Relaxed surfaces of Pd3AgAu5 (P31m)

Miller indices refer to the conventional cell with roughly a = 5.0 Å, c = 7.0 Å. A slab's termination, or an adsorbate's site, needn't be the most stable one. Unless it was free, the lattice is the bulk crystal's, which may come from another functional.

A (0001) slab (2 Ag, 10 Au and 6 Pd atoms), relaxed in r2SCAN with the first 6 atoms held:
18
Lattice="4.9788 0 0 -2.4894 4.3118 0 0 0 25.9126" pbc="T T F"
Au 2.489 1.437 11.748
Au 0 2.875 11.748
Ag 0 0 11.762
Au 3.321 0 14.151
Au 0.829 1.436 14.151
Au -1.66 2.876 14.151
Au 3.325 0 7.187
Au 0.827 1.433 7.187
Au -1.662 2.879 7.187
Pd 1.667 0 9.485
Pd -0.833 1.443 9.485
Pd 1.656 2.868 9.485
Pd 1.652 0 16.43
Pd -0.826 1.43 16.43
Pd 1.664 2.881 16.43
Au 2.489 1.437 18.69
Au 0 2.875 18.69
Ag 0 0 18.763

A (11-21) slab (5 Ag, 25 Au and 15 Pd atoms), relaxed in r2SCAN with the first 9 atoms held:
45
Lattice="8.55 0 0 -4.2012 7.4467 0 0 0 23.804" pbc="T T F"
Pd 1.934 0.537 11.899
Au 7.662 0.519 11.889
Au 4.742 0.559 11.917
Au 0.562 3.002 11.887
Pd 3.384 3.017 11.902
Au 6.192 3.042 11.917
Ag -0.898 5.517 11.912
Au 2.01 5.482 11.887
Pd 4.831 5.498 11.899
Au 6.187 1.38 7.139
Ag -2.356 6.369 7.144
Au 3.289 1.411 7.175
Au -0.908 3.857 7.161
Au 4.736 3.889 7.175
Au 0.544 6.342 7.161
Pd 0.471 1.398 7.319
Pd 1.932 3.865 7.29
Pd 3.362 6.35 7.319
Ag 4.744 2.223 9.55
Au 0.551 4.671 9.546
Au -0.911 2.19 9.561
Pd 1.94 2.195 9.58
Au -2.37 4.718 9.557
Pd 3.39 4.678 9.58
Pd -3.708 7.159 9.572
Au -0.924 7.192 9.557
Au 1.994 7.164 9.561
Au 0.572 1.328 14.235
Pd 3.379 1.355 14.214
Au 2.016 3.816 14.248
Pd 4.829 3.838 14.214
Pd -2.276 6.323 14.223
Au 3.473 6.296 14.235
Ag 6.215 1.364 14.259
Au -0.887 3.853 14.268
Au 0.558 6.326 14.268
Pd 4.815 2.181 16.509
Pd -2.288 4.654 16.493
Pd -0.829 7.153 16.493
Au 2.009 2.151 16.619
Au 3.463 4.64 16.619
Au -3.645 7.122 16.639
Au -0.906 2.183 16.652
Ag 0.559 4.667 16.683
Au 2.003 7.163 16.652

A (11-22) slab (6 Ag, 30 Au and 18 Pd atoms), relaxed in r2SCAN with the first 18 atoms held:
54
Lattice="8.55 0 0 0 8.6235 0 0 0 25.8273" pbc="T T F"
Ag 4.753 0 11.248
Au 4.742 2.875 11.255
Au 4.742 5.749 11.255
Pd 2.416 1.439 11.899
Pd 2.418 4.312 11.902
Pd 2.416 7.184 11.899
Au 0.079 0 12.556
Au 0.078 2.876 12.554
Au 0.078 5.748 12.554
Au 6.192 1.437 13.279
Ag 6.203 4.312 13.271
Au 6.192 7.186 13.279
Pd 3.867 0 13.926
Pd 3.866 2.873 13.923
Pd 3.866 5.751 13.923
Au 1.527 1.436 14.578
Au 1.528 4.312 14.58
Au 1.527 7.187 14.578
Ag 1.763 0 7.234
Au 1.704 2.889 7.283
Au 1.704 5.735 7.283
Pd 8.027 1.427 7.984
Pd 8.007 4.312 7.959
Pd 8.027 7.197 7.984
Au 5.694 0 8.445
Au 5.707 2.869 8.459
Au 5.707 5.754 8.459
Au 3.339 1.441 9.124
Ag 3.35 4.312 9.128
Au 3.339 7.182 9.124
Pd 1.029 0 9.914
Pd 1.013 2.87 9.936
Pd 1.013 5.753 9.936
Au 7.169 1.431 10.571
Au 7.171 4.312 10.56
Au 7.169 7.192 10.571
Ag 7.656 0 15.281
Au 7.655 2.879 15.279
Au 7.655 5.744 15.279
Pd 5.26 1.435 15.884
Pd 5.259 4.312 15.888
Pd 5.26 7.188 15.884
Au 2.895 0 16.7
Au 2.907 2.875 16.685
Au 2.907 5.749 16.685
Au 0.534 1.434 17.387
Ag 0.558 4.312 17.418
Au 0.534 7.189 17.387
Pd 6.776 0 17.884
Pd 6.766 2.863 17.858
Pd 6.766 5.761 17.858
Au 4.512 1.435 18.538
Au 4.517 4.312 18.541
Au 4.512 7.189 18.538
